Relaxed structures: amorphous SiO2/HfO2 with an oxide layer of 75% Ag and 25% Ge

Each slab has the added oxide between SiO2 below and HfO2 above. Learned potentials melted, quenched and relaxed it. DFT then relaxed only its middle, for up to 12 steps.

A slab (Ag6Ge2Hf24O103Si24), relaxed in r2SCAN:
159
Lattice="10.5 0 0 0 10.5 0 0 0 29" pbc="T T F"
O 0.461 9.756 5.352
O 0.655 1.933 5.457
O 9.621 7.134 5.547
O 3.019 0.403 5.785
O 9.746 4.379 5.851
Si 1.363 0.512 5.961
Si 9.87 8.713 6.045
O 8.379 9.39 6.035
Si 10.28 2.947 6.442
Si 9.252 5.818 6.495
O 5.738 10.232 6.464
Si 4.124 10.233 6.842
O 7.651 5.815 6.9
O 3.642 8.702 6.903
O 8.962 2.128 6.98
O 4.944 6.432 6.978
Si 7.14 9.61 7.092
O 2.16 6.698 7.441
O 0.056 8.493 7.498
O 1.25 0.537 7.577
Si 3.674 7.267 7.613
Si 6.43 6.566 7.693
O 0.745 3.134 7.757
O 6.796 8.162 7.756
O 10.139 5.967 7.851
Si 0.728 7.141 8.094
O 7.773 0.113 8.206
O 4.055 0.388 8.335
Si 8.644 1.46 8.432
Si 0.999 1.764 8.614
O 7.556 2.429 9.139
O 6.143 5.999 9.214
O 3.961 7.389 9.208
O 10.036 1.388 9.277
O 2.221 1.783 9.642
O 0.945 7.28 9.65
Si 3.09 0.396 9.67
O 1.976 9.71 9.916
O 8.242 4.643 10.313
Si 7.391 6.038 10.391
O 8.346 7.363 10.36
Si 7.457 3.215 10.531
Si 1.356 8.412 10.703
O 5.921 3.622 10.916
Si 3.985 7.349 10.851
O 4.03 0.446 10.958
O 8.539 10.009 11.072
O 4.196 5.803 11.306
O 5.006 8.523 11.424
Si 8.893 8.467 11.453
O 8.106 2.187 11.625
O 2.577 7.795 11.55
O 0.017 8.545 11.592
O 6.639 5.951 11.825
Si 5.413 4.869 11.857
Si 4.937 10.078 11.957
O 6.364 0.278 12.063
Si 7.927 0.638 12.073
O 8.192 8.042 12.842
O 5.096 4.187 13.263
O 8.563 0.476 13.55
O 4.323 10.374 13.455
Ag 2.123 0.628 14.314
Si 7.556 7.982 14.337
O 6.133 8.762 14.41
O 0.384 9.899 14.412
O 8.154 3.909 14.528
O 4.158 6.507 14.461
O 2.76 3.919 14.7
Ge 4.296 4.756 14.71
Si 9.368 10.245 14.782
O 7.315 6.482 14.873
Si 4.997 9.826 14.868
Ag 0.899 5.081 15.01
Ag 9.918 2.719 15.183
O 8.62 8.842 15.213
Ag 6.746 2.324 15.341
O 3.676 9.038 15.436
Si 8.137 5.184 15.483
Ag 0.603 8.098 15.763
O 5.508 0.441 15.902
O 9.586 5.832 15.908
Ge 3.751 7.376 15.921
O 9.228 0.722 16.053
O 5.369 4.63 16.052
Ag 1.961 2.745 16.242
O 2.29 6.619 16.443
O 7.677 4.725 17.035
O 4.676 7.328 17.434
O 0.754 1.868 17.776
Hf 5.83 5.6 17.83
O 7.404 1.764 17.866
O 3.862 1.873 17.943
O 0.454 4.507 17.887
O 7.389 9.749 17.872
O 0.481 9.853 17.933
O 7.485 6.94 17.978
O 0.355 7.077 18.01
O 3.904 9.815 17.965
Hf 5.668 0.433 18.11
Hf 9.095 0.365 18.08
Hf 9.244 5.781 18.124
O 3.862 4.856 18.151
Hf 2.033 5.67 18.296
Hf 2.225 0.407 18.394
O 5.936 4.176 19.27
Hf 0.435 3.071 19.397
Hf 3.98 3.204 19.417
O 9.06 4.187 19.433
Hf 4.057 8.332 19.42
Hf 7.407 8.314 19.422
Hf 7.479 2.926 19.464
Hf 0.403 8.423 19.475
O 9.147 9.448 19.619
O 2.131 4.144 19.745
O 5.697 9.499 19.669
O 9.278 1.634 19.776
O 2.323 6.937 19.81
O 5.623 6.91 19.822
O 2.22 9.427 19.773
O 2.156 1.654 19.944
O 5.683 1.684 19.857
O 9.201 6.915 19.911
O 0.455 2.801 21.544
O 3.952 2.802 21.541
O 7.454 2.803 21.542
O 0.458 8.054 21.538
O 3.955 8.052 21.539
O 7.458 8.054 21.538
O 0.454 0.274 21.738
O 3.954 0.275 21.734
O 7.457 0.277 21.736
O 0.452 5.525 21.738
O 3.955 5.526 21.737
O 7.453 5.525 21.736
Hf 2.204 1.389 22.026
Hf 5.705 1.39 22.023
Hf 9.206 1.391 22.027
Hf 2.204 6.639 22.022
Hf 5.704 6.641 22.023
Hf 9.202 6.639 22.024
Hf 0.453 4.053 23.128
Hf 3.954 4.053 23.126
Hf 7.452 4.053 23.126
Hf 0.455 9.301 23.125
Hf 3.954 9.303 23.124
Hf 7.455 9.304 23.124
O 2.204 2.757 23.499
O 5.704 2.757 23.496
O 9.206 2.759 23.499
O 2.204 5.199 23.549
O 2.204 8.008 23.493
O 5.707 8.009 23.494
O 9.205 8.008 23.495
O 5.704 10.449 23.548
O 5.704 5.199 23.551
O 9.201 5.199 23.552
O 2.205 10.449 23.552
O 9.204 10.45 23.553

A slab (Ag6Ge2Hf24O103Si24), relaxed in r2SCAN:
159
Lattice="10.5 0 0 0 10.5 0 0 0 29" pbc="T T F"
O 3.448 8.718 5.308
O 6.03 9.548 5.438
O 0.634 7.739 5.463
O 8.596 8.468 5.796
O 4.009 0.845 5.904
Si 2.166 7.961 6.034
Si 4.506 9.771 6.019
O 7.993 0.663 6.069
O 9.42 3.087 6.188
Si 7.485 9.611 6.211
O 9.349 5.873 6.279
O 2.666 6.396 6.26
O 3.148 3.468 6.372
Si 9.773 7.464 6.352
O 10.472 0.589 6.454
Si 9.185 1.55 6.747
Si 3.411 1.947 6.967
Si 9.834 4.478 6.993
Si 2.521 4.906 6.968
O 0.948 4.583 7.142
O 1.863 9.152 7.148
Si 1.078 0.036 7.51
O 2.069 1.305 7.625
O 4.611 9.432 7.617
O 7.209 9.273 7.774
O 10.144 7.732 7.929
O 8.902 1.745 8.348
O 4.399 2.02 8.264
O 3.348 5.159 8.325
O 9.188 4.302 8.482
Si 5.838 8.989 8.572
O 0.243 10.16 8.85
O 5.655 7.423 8.96
Si 0.035 8.596 9.244
Si 9.359 2.948 9.367
Si 3.896 2.111 9.883
O 0.363 2.718 9.927
Si 3.751 5.055 9.865
O 1.349 7.998 9.934
O 5.36 5.132 10.065
O 5.779 9.652 10.064
Si 6.095 6.543 10.247
O 9.251 8.517 10.221
O 2.583 1.246 10.346
O 3.35 3.579 10.321
O 7.681 6.401 10.41
O 8.318 3.008 10.585
O 3.041 6.21 10.717
Ag 8.233 0.062 10.754
O 5.191 1.777 10.804
Si 1.136 1.708 10.989
Si 2.405 7.647 11.105
O 3.488 8.845 11.223
O 0.202 0.472 11.332
Si 8.661 7.383 11.261
Si 5.108 8.941 11.434
O 5.531 7.358 11.524
O 9.882 6.423 11.676
Si 8.08 2.916 12.177
O 1.389 2.522 12.426
O 7.957 8.204 12.416
O 7.427 1.408 12.484
Ge 5.712 2.054 12.458
O 6.67 3.689 12.549
O 1.664 7.449 12.535
O 5.662 9.687 12.712
Si 0.397 6.498 12.94
O 9.395 3.285 12.984
O 0.922 4.995 13.12
Ag 10.04 10.392 13.169
Si 0.476 3.475 13.425
O 4.531 2.114 13.653
Ag 2.453 0.974 13.966
O 10.09 7.17 14.139
Hf 7.038 8.895 14.137
Ag 6.524 5.052 14.369
O 8.969 9.443 14.708
O 0.644 3.116 14.965
O 7.07 7.149 15.143
O 4.296 8.374 15.151
Si 10.079 8.346 15.287
O 6.113 10.26 15.26
O 1.119 8.83 15.431
Ag 4.873 2.605 15.667
O 8.735 4.959 15.752
O 3.416 0.262 15.902
O 1.314 5.867 15.873
Hf 2.878 7.085 15.945
Si 4.745 9.731 15.968
Ge 8.128 6.471 16.462
Ag 7.456 3.054 16.604
Hf 0.147 4.366 16.602
O 9.351 7.74 16.61
O 4.047 5.754 16.716
Hf 1.795 10.086 17.075
O 2.692 8.303 17.471
O 5.103 9.54 17.533
O 10.396 10.084 17.482
O 9.724 2.778 17.554
O 4.815 3.062 17.674
O 7.197 6.189 17.9
O 9.792 5.629 18.053
O 1.613 4.255 18.159
Hf 3.575 4.683 18.317
O 7.296 1.463 18.592
O 7.754 9.079 18.86
O 2.328 10.322 18.944
Hf 9.664 9.226 19.115
O 0.862 7.889 19.226
Hf 8.969 2.341 19.282
O 2.746 6.258 19.306
Hf 5.921 9.462 19.322
Hf 5.741 2.458 19.423
Hf 8.233 5.605 19.516
Hf 0.784 5.825 19.459
O 7.375 3.768 19.625
Hf 2.716 8.51 19.552
O 4.663 7.988 19.905
O 4.975 0.634 19.971
O 9.678 0.562 19.985
O 4.509 4.027 19.988
O 9.827 4.249 20.038
O 9.291 7.276 20.057
O 0.743 2.313 21.632
O 5.993 2.303 21.633
O 0.746 5.801 21.627
O 5.995 5.805 21.63
O 0.745 9.304 21.631
O 5.996 9.299 21.632
O 3.468 2.303 21.826
O 8.716 2.308 21.823
O 3.47 5.802 21.823
O 8.719 5.805 21.82
O 3.47 9.302 21.823
O 8.721 9.308 21.826
Hf 4.585 0.552 22.116
Hf 9.834 0.558 22.116
Hf 4.585 4.054 22.116
Hf 9.837 4.056 22.113
Hf 4.588 7.552 22.116
Hf 9.837 7.554 22.111
Hf 2 2.304 23.214
Hf 7.25 2.305 23.216
Hf 2.001 5.802 23.212
Hf 7.253 5.803 23.213
Hf 2.001 9.301 23.213
Hf 7.251 9.303 23.215
O 0.707 0.56 23.585
O 3.147 0.551 23.639
O 5.957 0.553 23.586
O 8.398 0.556 23.641
O 0.708 4.06 23.589
O 3.15 4.053 23.64
O 5.96 4.057 23.586
O 8.401 4.055 23.639
O 0.709 7.553 23.583
O 3.15 7.552 23.64
O 5.96 7.554 23.59
O 8.401 7.553 23.636

A slab (Ag6Ge2Hf24O103Si24), relaxed in r2SCAN:
159
Lattice="10.5 0 0 0 10.5 0 0 0 29" pbc="T T F"
O 0.962 0.732 5.516
O 6.463 9.793 5.462
O 8.982 10.395 5.523
O 3.79 0.089 5.744
O 8.366 7.775 5.7
O 9.45 2.54 5.764
O 7.145 3.904 5.843
Si 7.912 9.303 6.041
Si 9.97 1.032 6.123
O 9.337 5.275 6.073
O 4.889 5.607 6.146
O 4.597 8.189 6.191
Si 5.062 9.721 6.3
Si 2.286 0.317 6.38
O 4.737 3.018 6.386
Si 8.681 3.822 6.411
Si 5.747 4.28 6.578
Si 9.066 6.73 6.755
Si 4.341 6.861 7.051
O 0.046 7.358 7.085
O 1.889 9.407 7.092
O 2.49 1.681 7.253
O 2.732 6.909 7.397
Si 3.699 2.698 7.576
Si 1.471 7.931 7.649
O 9.979 0.842 7.739
O 7.829 9.237 7.675
O 5.452 10.163 7.839
O 8.748 3.639 8.031
O 8.011 6.479 8.015
O 3.157 4.156 8.116
O 6.177 4.528 8.129
O 5.326 6.929 8.361
Si 6.609 5.971 8.735
Si 6.807 9.943 8.73
O 4.516 2.015 8.795
O 0.675 4.201 8.755
O 7.662 0.746 9.216
Si 9.318 0.748 9.223
O 1.202 8.177 9.208
Si 9.751 3.689 9.337
Si 2.18 4.391 9.364
O 9.723 2.159 9.944
O 2.487 5.83 10.042
O 6.469 9.008 9.995
O 9.767 9.862 9.967
O 2.705 0.571 10.093
Si 3.627 1.909 10.169
O 6.59 5.755 10.329
O 2.605 3.16 10.367
Si 0.25 8.623 10.423
O 9.443 4.715 10.566
O 3.901 8.864 10.767
O 10.077 7.289 11.051
Si 5.451 8.827 11.235
Si 2.72 9.906 11.231
Ag 6.981 3.005 11.328
O 4.731 1.818 11.369
O 1.278 9.273 11.497
O 4.23 5.292 11.742
Si 10.136 5.749 11.693
Si 2.688 5.91 11.696
Si 5.789 5.798 11.783
O 1.186 5.264 12.015
O 5.789 7.457 12.045
O 5.726 10.048 12.281
O 3.196 0.154 12.581
Si 4.684 0.77 12.654
O 2.793 7.13 12.746
O 6.618 4.976 12.835
O 9.294 5.701 13.036
O 7.752 2.545 13.407
O 5.143 1.51 13.97
Ag 6.624 8.164 14.021
Hf 8.217 4.507 14.292
Ge 6.722 1.875 14.615
Hf 3.079 7.543 14.707
O 3.728 9.407 14.849
Ag 0.943 2.564 14.987
O 2.678 1.511 15.051
O 9.683 3.583 15.111
O 4.629 6.638 15.385
Ag 9.159 7.613 15.403
O 7.2 0.523 15.576
O 6.635 3.322 15.647
O 7.566 5.868 15.609
Si 2.95 0.096 15.72
O 1.5 6.888 15.669
O 6.956 8.473 16.077
O 1.573 9.853 16.163
Ag 9.182 1.21 16.297
Hf 6.134 6.7 16.769
O 3.97 0.23 17.037
Hf 6.067 10.021 17.128
Ge 6.252 3.329 17.405
O 10.003 8.38 17.445
O 5.237 4.784 17.53
O 10.079 5.034 17.461
Hf 0.818 6.701 17.509
O 0.369 1.445 17.622
O 5.038 8.285 17.608
O 5.743 1.696 17.721
Hf 0.822 3.373 17.927
O 2.08 5.23 18.146
Hf 0.915 10.007 18.06
O 7.67 3.617 18.342
O 1.999 8.074 18.366
O 2.66 2.868 18.547
O 7.606 6.665 18.486
O 7.483 9.781 18.458
Hf 3.965 1.367 18.973
Ag 8.261 1.408 19.037
Hf 3.793 4.774 19.085
Hf 8.844 5.077 19.062
Hf 8.755 8.394 19.073
Hf 3.753 8.559 19.131
O 2.489 10.418 19.188
O 10.245 3.462 19.541
O 10.099 6.702 19.537
O 5.015 10.164 19.541
O 4.912 3.165 19.635
O 4.486 6.627 19.556
O 10.072 9.925 19.572
O 3.664 1.417 21.216
O 8.917 1.423 21.202
O 3.665 4.907 21.223
O 8.917 4.919 21.202
O 3.667 8.405 21.216
O 8.919 8.417 21.2
O 0.942 1.419 21.412
O 6.188 1.419 21.4
O 0.942 4.917 21.415
O 6.189 4.917 21.406
O 0.945 8.419 21.407
O 6.191 8.415 21.396
Hf 5.07 3.167 21.702
Hf 10.326 3.169 21.694
Hf 5.072 6.665 21.701
Hf 10.328 6.669 21.69
Hf 5.074 10.165 21.693
Hf 10.329 10.169 21.691
Hf 2.41 1.415 22.803
Hf 7.658 1.419 22.785
Hf 2.408 4.914 22.807
Hf 7.661 4.919 22.787
Hf 2.409 8.414 22.801
Hf 7.66 8.418 22.782
O 1.257 3.166 23.231
O 3.701 3.159 23.18
O 6.509 3.169 23.221
O 8.948 3.173 23.159
O 1.257 6.669 23.227
O 3.7 6.663 23.175
O 6.51 6.672 23.221
O 8.949 6.673 23.154
O 1.258 10.167 23.229
O 3.701 10.16 23.164
O 6.51 10.169 23.215
O 8.948 10.169 23.152

A slab (Ag6Ge2Hf24O103Si24), relaxed in r2SCAN:
159
Lattice="10.5 0 0 0 10.5 0 0 0 29" pbc="T T F"
O 3.967 4.629 5.334
O 3.258 1.998 5.569
O 1.226 3.705 5.625
O 4.621 7.228 5.667
Si 2.859 3.557 5.929
O 6.643 5.344 5.997
Si 5.016 5.669 6.081
O 6.356 9.007 6.331
O 9.648 1.973 6.397
O 9.304 4.615 6.377
O 8.404 7.239 6.435
O 3.869 9.921 6.386
Si 10.417 3.417 6.607
Si 4.815 8.59 6.601
O 8.76 9.915 6.558
Si 3.644 0.997 6.816
Si 8.084 5.656 6.762
Si 7.81 8.662 6.963
Si 8.967 0.831 7.346
O 5.014 1.647 7.404
O 2.965 3.715 7.54
O 4.716 5.544 7.659
O 7.546 1.38 7.904
O 2.458 1.23 7.958
O 0.539 3.223 8.126
O 4.599 8.04 8.13
O 2.336 6.853 8.314
O 8.011 5.58 8.39
Si 2.073 2.758 8.492
O 9.85 0.458 8.64
Si 6.07 1.26 8.551
Si 3.93 6.607 8.556
O 7.625 8.585 8.596
O 5.637 10.237 8.92
O 10.43 6.488 9.114
O 0.984 8.976 9.206
Si 1.23 7.398 9.398
Si 9.04 5.828 9.603
Si 6.581 9.166 9.725
O 5.891 2.213 9.804
Si 0.084 10.169 9.832
O 2.555 3.26 9.968
O 3.934 5.738 9.968
O 9.362 4.445 10.384
O 5.582 8.127 10.497
O 8.23 6.741 10.662
O 0.747 0.856 10.76
Si 3.416 4.4 10.775
O 9.643 9.295 10.785
O 1.64 7.245 10.965
O 7.348 9.904 10.963
Si 5.876 2.645 11.344
O 4.68 3.71 11.512
O 7.296 3.339 11.606
Si 8.8 3.865 11.788
O 2.472 4.984 11.979
Si 8.639 9.662 12.048
Si 5.277 7.871 12.074
O 9.83 2.712 12.225
Si 0.315 1.38 12.278
O 5.6 1.387 12.326
Si 2.374 6.589 12.254
Si 8.007 6.719 12.253
O 3.861 7.207 12.374
O 6.429 6.843 12.577
O 9.892 0.098 12.832
O 8.619 5.251 12.78
O 8.694 8.106 12.787
O 5.224 9.281 12.887
O 1.551 1.614 13.233
Si 5.989 0.144 13.279
O 7.6 10.347 13.305
Ag 0.704 8.9 13.512
O 1.617 6.927 13.647
O 7.678 2.904 14.215
Ag 1.865 3.162 14.536
O 5.733 0.537 14.848
Ag 0.247 5.609 14.838
Ge 7.423 4.448 14.968
Ag 8.23 9.224 15.006
O 7.016 6.114 15.136
Ag 3.778 1.53 15.62
Hf 7.153 1.744 15.807
Ag 2.942 6.783 15.767
O 8.984 4.722 15.878
O 6.116 3.604 15.977
O 2.266 4.597 15.996
O 8.997 8.083 16.525
O 8.843 2.021 16.779
Hf 7.916 6.459 16.962
O 6.418 7.566 17.349
O 4.039 2.709 17.625
O 3.74 7.932 17.597
O 0.681 0.131 17.661
O 6.455 1.978 17.68
O 0.784 8.097 17.694
O 4.047 10.474 17.671
O 0.704 3.055 17.832
Hf 9.293 3.733 17.75
O 7.525 10.118 17.802
Hf 2.522 4.048 17.875
Ge 5.756 3.709 17.954
O 7.315 4.638 18.024
Hf 9.531 9.407 18.003
Hf 5.676 9.215 18.119
O 9.696 5.724 18.188
Hf 2.31 9.402 18.157
O 4.556 5.064 18.273
O 2.127 5.667 18.992
Hf 0.608 1.525 19.241
Hf 3.953 6.748 19.237
Hf 0.458 6.855 19.223
Hf 7.506 1.233 19.305
Hf 4.096 1.426 19.287
O 9.364 0.381 19.455
O 5.757 0.233 19.638
O 2.315 0.339 19.575
O 9.137 2.861 19.588
O 9.435 8.202 19.591
O 2.371 2.842 19.692
O 5.683 2.936 19.699
O 5.432 8.081 19.712
O 2.299 8.113 19.75
O 0.488 1.686 21.36
O 3.993 1.687 21.364
O 7.49 1.689 21.363
O 0.491 6.936 21.36
O 3.992 6.937 21.363
O 7.486 6.937 21.364
O 0.492 4.212 21.555
O 3.994 4.214 21.555
O 7.487 4.215 21.557
O 0.491 9.464 21.555
O 3.993 9.463 21.556
O 7.489 9.465 21.554
Hf 2.243 3.098 21.843
Hf 5.74 3.097 21.847
Hf 9.24 3.098 21.844
Hf 2.241 8.349 21.841
Hf 5.741 8.347 21.845
Hf 9.24 8.349 21.844
Hf 0.492 0.436 22.944
Hf 3.993 0.433 22.947
Hf 7.492 0.434 22.947
Hf 0.492 5.684 22.943
Hf 3.993 5.683 22.946
Hf 7.49 5.683 22.948
O 2.237 1.729 23.317
O 5.745 1.728 23.323
O 9.243 1.728 23.319
O 2.238 6.978 23.313
O 5.741 6.976 23.321
O 9.243 6.975 23.314
O 2.244 4.536 23.37
O 5.739 4.533 23.378
O 9.24 4.534 23.37
O 2.244 9.788 23.368
O 5.742 9.785 23.374
O 9.24 9.786 23.37

A slab (Ag6Ge2Hf24O103Si24), relaxed in r2SCAN:
159
Lattice="10.5 0 0 0 10.5 0 0 0 29" pbc="T T F"
O 2.502 4.258 5.218
O 5.231 5.897 5.441
O 10.445 3.09 5.637
Si 3.899 4.96 5.868
O 7.493 2.953 6.062
O 7.966 6.501 6.097
Si 1.437 3.488 6.231
O 4.702 3.563 6.196
Si 9.06 3.06 6.577
Si 6.396 6.218 6.584
O 0.376 6.528 6.61
O 3.147 6.063 6.841
O 2.119 2.193 6.896
Si 6.14 3.351 6.945
Si 9.309 6.097 6.98
O 9.16 4.525 7.222
O 5.918 7.503 7.44
O 6.425 4.864 7.522
Si 1.668 5.991 7.531
O 9.197 1.808 7.611
O 1.319 4.409 7.591
O 5.834 2.175 8.014
O 5.696 10.062 8.179
O 3.481 0.656 8.26
Si 2.323 1.757 8.448
O 9.209 6.753 8.428
Si 6.169 8.598 8.6
Si 5.029 0.92 8.679
O 7.749 8.847 8.791
O 0.892 1.212 8.97
O 1.892 6.64 9.01
Si 9.854 1.72 9.093
O 2.515 3.08 9.385
Si 8.762 7.82 9.509
O 10.161 3.149 9.809
O 5.577 8.037 10.024
O 9.172 0.663 10.105
O 10.015 8.649 10.055
O 5.132 1.149 10.252
Si 1.189 3.403 10.361
Si 1.981 6.281 10.606
O 1.141 4.934 10.806
O 7.945 7.123 10.766
Si 9.944 9.994 10.962
O 3.514 5.948 11.077
Si 6.484 7.601 11.304
O 0.964 10.372 11.316
O 1.649 2.457 11.571
Ag 4.189 2.655 11.553
O 1.419 7.351 11.721
Ag 4.806 10.267 12.024
O 5.794 6.436 12.201
O 6.642 8.936 12.238
Si 1.58 0.997 12.296
O 9.121 9.679 12.303
Si 4.222 6.21 12.526
O 3.009 0.645 12.899
O 3.582 7.596 13.139
Ag 9.162 6.356 13.284
Si 1.936 7.53 13.279
Si 7.896 9.313 13.277
O 0.434 1.313 13.405
O 10.028 4.49 13.528
O 3.914 4.997 13.576
O 1.291 8.84 13.979
O 7.485 0.136 14.115
O 1.677 6.148 14.119
O 8.144 8.034 14.192
O 2.084 3.271 14.275
Si 2.566 4.808 14.573
Si 1.032 2.089 14.699
O 7.961 3.385 14.737
Ag 4.133 10.341 14.789
Si 9.479 3.983 14.913
Ag 7.045 6.567 15.412
Si 1.23 9.699 15.414
O 1.674 0.802 15.475
O 10.33 2.724 15.533
Ge 7.078 0.389 15.791
O 6.042 1.837 15.88
Ag 10.024 7.22 15.953
Ge 6.915 3.32 16.093
O 10.268 9.521 16.08
O 2.704 4.871 16.158
O 9.412 5.031 16.181
O 6.029 4.79 16.289
O 2.474 9.105 16.262
O 5.846 9.741 16.28
O 8.239 0.576 17.069
O 7.64 3.278 17.814
O 0.768 5.885 18.014
O 0.719 3.404 18.109
O 4.31 3.371 18.123
Hf 2.517 4.678 18.128
O 4.251 5.865 18.117
Hf 9.576 4.808 18.234
O 7.73 5.886 18.152
O 0.68 8.484 18.188
O 4.283 8.454 18.152
O 7.741 8.763 18.197
Hf 2.485 9.554 18.212
Hf 9.582 9.833 18.155
Hf 5.823 9.717 18.346
Hf 5.923 4.83 18.406
O 1.079 0.501 18.52
O 3.921 0.45 18.605
O 6.225 0.93 19.384
O 9.319 0.903 19.489
Hf 0.621 2.114 19.568
Hf 4.383 2.107 19.584
Hf 7.776 2.144 19.57
Hf 7.783 7.304 19.639
Hf 0.748 7.166 19.667
Hf 4.205 7.156 19.688
O 2.477 5.973 19.847
O 9.514 6.11 19.848
O 5.997 6.159 19.947
O 2.504 3.011 20.007
O 9.427 3.433 19.994
O 6.061 3.419 20.06
O 2.502 8.594 20.08
O 5.977 8.662 20.11
O 9.499 8.663 20.077
O 0.747 2.215 21.742
O 4.244 2.215 21.743
O 7.746 2.218 21.741
O 0.748 7.466 21.744
O 4.245 7.466 21.745
O 7.749 7.467 21.744
O 0.752 4.743 21.939
O 4.251 4.742 21.939
O 7.752 4.744 21.936
O 0.75 9.991 21.938
O 4.25 9.991 21.939
O 7.751 9.993 21.936
Hf 2.501 3.627 22.228
Hf 6.001 3.628 22.226
Hf 9.501 3.629 22.226
Hf 2.5 8.878 22.23
Hf 6 8.879 22.228
Hf 9.5 8.879 22.229
Hf 0.751 0.964 23.326
Hf 4.251 0.964 23.327
Hf 7.751 0.965 23.325
Hf 0.753 6.214 23.329
Hf 4.253 6.212 23.329
Hf 7.752 6.213 23.328
O 2.497 2.257 23.701
O 5.998 2.258 23.697
O 9.498 2.258 23.698
O 2.498 7.507 23.704
O 5.998 7.508 23.7
O 9.5 7.508 23.702
O 2.503 5.065 23.753
O 6.003 5.067 23.752
O 9.502 5.067 23.752
O 2.501 10.316 23.753
O 6.002 10.317 23.751
O 9.501 10.317 23.752

A slab (Ag6Ge2Hf24O103Si24), relaxed in r2SCAN:
159
Lattice="10.5 0 0 0 10.5 0 0 0 28" pbc="T T F"
O 4.016 4.548 5.062
O 9.2 5.596 5.134
O 5.059 8.904 5.143
O 1.372 5.433 5.181
O 3.246 7.139 5.242
O 6.581 5.103 5.268
O 7.426 7.683 5.307
O 5.934 2.507 5.426
O 7.062 10.428 5.38
O 8.515 2.015 5.529
O 2.529 9.743 5.52
Si 2.9 5.617 5.649
O 0.161 3.307 5.702
Si 5.436 4.038 5.734
Si 7.759 6.128 5.716
O 0.315 0.647 5.832
Si 3.629 8.592 5.814
Si 6.535 8.962 5.809
Si 0.003 4.905 5.855
Si 7.073 1.446 5.96
Si 9.963 1.967 6.232
Si 1.467 10.311 6.605
O 5.168 4.098 7.349
O 2.956 5.472 7.275
O 7.894 6.068 7.327
O 0.84 8.974 7.324
O 3.792 8.636 7.449
O 6.391 8.9 7.448
O 10.377 5.223 7.454
O 7.075 1.338 7.578
O 2.117 0.875 7.679
O 5.305 6.587 7.808
O 9.82 1.981 7.852
Si 4.356 5.309 8.073
O 4.625 1.343 8.158
Si 5.158 8.145 8.191
Si 9.157 5.873 8.307
Si 10.247 8.821 8.603
O 8.942 9.665 8.622
Si 3.117 1.254 8.828
Si 6.116 1.522 8.856
O 9.906 7.186 8.912
Si 0.415 2.392 9.137
O 2.097 2.5 9.263
O 8.574 4.804 9.322
O 6.508 2.97 9.507
O 4.124 5.123 9.697
O 5.242 8.264 9.763
O 3.076 0.068 9.91
O 0.684 9.212 9.881
Ag 1.369 5.949 10.042
O 6.112 0.481 10.11
O 0.197 3.8 10.074
Si 7.489 4.043 10.214
O 10.255 1.523 10.393
Si 2.017 9.573 10.65
O 6.585 5.287 10.714
O 2.771 8.101 10.722
Ag 8.591 10.063 10.86
Si 5.024 5.275 11.103
Si 4.352 8.117 11.09
Si 9.939 2.889 11.273
O 8.365 3.278 11.358
Si 5.572 0.328 11.672
O 4.655 6.7 11.791
O 4.547 1.573 11.911
O 4.655 9.448 11.925
O 1.745 10.23 12.071
O 4.889 4.137 12.206
O 6.793 0.124 12.658
O 0.089 2.939 12.72
Si 4.241 2.818 12.911
O 2.672 3.254 12.858
O 0.599 7.977 13.038
O 9.498 10.402 13.021
Ge 0.546 9.746 13.273
O 0.916 5.237 13.53
Si 1.276 3.647 13.587
Ag 6.252 8.974 14.048
O 4.891 2.517 14.347
Ge 0.449 6.77 14.303
Ag 8.193 0.476 14.62
Ag 3.424 8.982 14.566
O 1.449 10.309 14.693
O 1.396 2.995 15.035
O 9.412 6.998 15.102
Ag 4 5.494 15.226
O 5.098 7.45 15.163
O 1.786 7.089 15.381
Hf 1.574 1.305 15.995
O 3.576 0.82 16.306
Hf 5.182 2.18 16.339
O 7.109 1.155 16.41
O 10.141 1.189 16.642
O 3.826 3.676 16.596
O 9.971 3.924 16.696
O 7.012 9.013 16.717
O 6.798 3.612 16.803
O 10.461 9.05 16.808
Hf 8.766 7.808 16.859
Hf 8.601 2.528 17.134
Hf 5.411 7.69 17.098
O 3.42 8.597 17.107
Hf 1.503 7.717 17.297
O 7.255 6.545 17.401
O 10.119 6.713 17.862
O 1.721 0.809 18.032
O 1.961 5.911 17.964
O 4.88 6.015 18.073
O 5.207 0.983 18.182
Hf 3.509 10.294 18.248
Hf 3.406 4.55 18.333
Hf 0.086 4.82 18.296
Hf 6.686 4.868 18.349
Hf 6.95 10.383 18.278
Hf 10.344 10.403 18.345
O 8.596 1.117 18.637
O 8.668 9.016 18.737
O 1.649 3.579 18.841
O 8.597 3.898 18.801
O 5.303 8.99 18.785
O 5.165 3.623 18.914
O 1.579 8.979 18.894
O 3.408 4.9 20.47
O 6.91 4.901 20.469
O 10.409 4.9 20.468
O 3.407 10.152 20.481
O 6.91 10.151 20.479
O 10.407 10.151 20.484
O 3.409 2.371 20.668
O 6.906 2.372 20.669
O 10.407 2.372 20.67
O 3.408 7.626 20.673
O 6.907 7.624 20.672
O 10.408 7.625 20.674
Hf 1.658 3.486 20.95
Hf 5.158 3.485 20.953
Hf 8.657 3.487 20.951
Hf 1.658 8.739 20.966
Hf 5.159 8.738 20.963
Hf 8.658 8.739 20.964
Hf 3.408 0.902 22.063
Hf 6.907 0.9 22.062
Hf 10.406 0.904 22.064
Hf 3.408 6.147 22.055
Hf 6.907 6.147 22.055
Hf 10.407 6.146 22.055
O 1.657 4.851 22.425
O 5.159 4.851 22.426
O 8.66 4.852 22.425
O 1.659 10.106 22.44
O 5.162 10.104 22.437
O 8.656 10.105 22.44
O 1.658 2.048 22.48
O 5.156 2.046 22.483
O 8.656 2.048 22.481
O 1.658 7.292 22.484
O 5.156 7.292 22.485
O 8.656 7.292 22.484
